Relaxed structures: In0.125Ga0.875As0.25Sb0.75/AlAs0.125Sb0.875 on InAs(001)

Each layer is strained to the substrate's lattice, and an alloy is one quasirandom cell.

A superlattice of the two layers (Al24As11Ga20In4Sb37), relaxed in r2SCAN:
96
Lattice="8.6069 0 0 0 8.6069 0 0 0 36.3803" pbc="T T T"
Ga 4.292 4.178 0.645
In 0.036 4.316 0.656
Ga 4.318 0.073 0.822
Ga 8.598 8.6 0.868
As 6.462 0.038 2.24
As 2.152 8.562 2.173
Sb 6.387 4.259 2.252
Sb 2.25 4.355 2.286
Ga 6.422 6.556 3.621
Ga 2.187 6.601 3.68
In 2.061 2.019 3.811
Ga 6.528 2.047 3.752
Sb 4.331 6.525 5.23
Sb 8.582 6.491 5.165
Sb 4.408 2.102 5.314
As 8.482 2.097 5.3
Ga 8.569 4.225 6.637
Ga 8.493 0.056 6.746
Ga 4.318 4.326 6.72
Ga 4.423 8.6 6.845
Sb 2.152 0.011 8.202
As 6.464 0.004 8.224
Sb 2.128 4.29 8.219
Sb 6.464 4.306 8.252
Ga 6.441 2.022 9.683
Ga 2.161 6.483 9.746
Ga 6.458 6.589 9.656
Ga 2.172 2.122 9.763
Sb 8.587 2.017 11.22
Sb 8.575 6.592 11.195
Sb 4.331 2.108 11.3
Sb 4.349 6.497 11.275
In 8.54 4.318 12.734
Ga 4.376 4.305 12.771
Ga 4.319 8.604 12.925
Ga 8.596 8.59 12.904
As 2.135 8.54 14.227
As 6.48 0.013 14.323
Sb 2.226 4.389 14.266
Sb 6.392 4.294 14.469
Ga 2.152 6.577 15.724
In 2.077 2.057 15.797
Ga 6.456 6.613 15.804
Ga 6.529 1.999 15.87
Sb 0.029 6.51 17.32
Sb 4.272 6.554 17.304
Sb 4.366 2.076 17.386
As 8.542 2.085 17.358
Al 8.59 4.18 18.705
Al 4.312 4.33 18.759
Al 0.086 0.112 18.873
Al 4.194 8.602 18.984
Sb 2.142 4.27 20.282
Sb 6.456 4.28 20.314
Sb 6.463 0.022 20.373
As 2.126 0.052 20.364
Al 2.124 6.551 21.717
Al 2.239 2.076 21.846
Al 6.477 6.445 21.843
Al 6.34 2.159 21.935
Sb 0.009 2.148 23.344
As 4.271 2.14 23.34
Sb 4.269 6.461 23.308
Sb 0.031 6.464 23.358
Al 4.295 0.095 24.793
Al 4.281 4.203 24.78
Al 0 0.009 24.903
Al 0.014 4.298 24.889
Sb 2.175 0.014 26.411
Sb 6.425 0.013 26.404
Sb 2.175 4.289 26.404
Sb 6.428 4.291 26.4
Al 6.457 2.143 27.987
Al 2.152 2.159 27.967
Al 2.166 6.448 27.951
Al 6.441 6.465 27.971
Sb 0.019 2.141 29.539
Sb 4.288 2.151 29.521
Sb 0.017 6.466 29.544
Sb 4.289 6.457 29.529
Al 0.115 0.017 31.144
Al 4.2 0.005 31.076
Al 0.01 4.287 31.1
Al 4.301 4.299 31.071
Sb 6.419 0.029 32.539
As 2.203 0.025 32.556
Sb 6.439 4.266 32.648
Sb 2.176 4.287 32.659
Al 2.198 6.609 34.016
Al 2.282 2.004 34.107
Al 6.427 6.5 34.08
Al 6.324 2.092 34.209
Sb 0.027 1.995 35.546
Sb 0.018 6.617 35.52
As 4.277 2.073 35.647
Sb 4.304 6.488 35.656
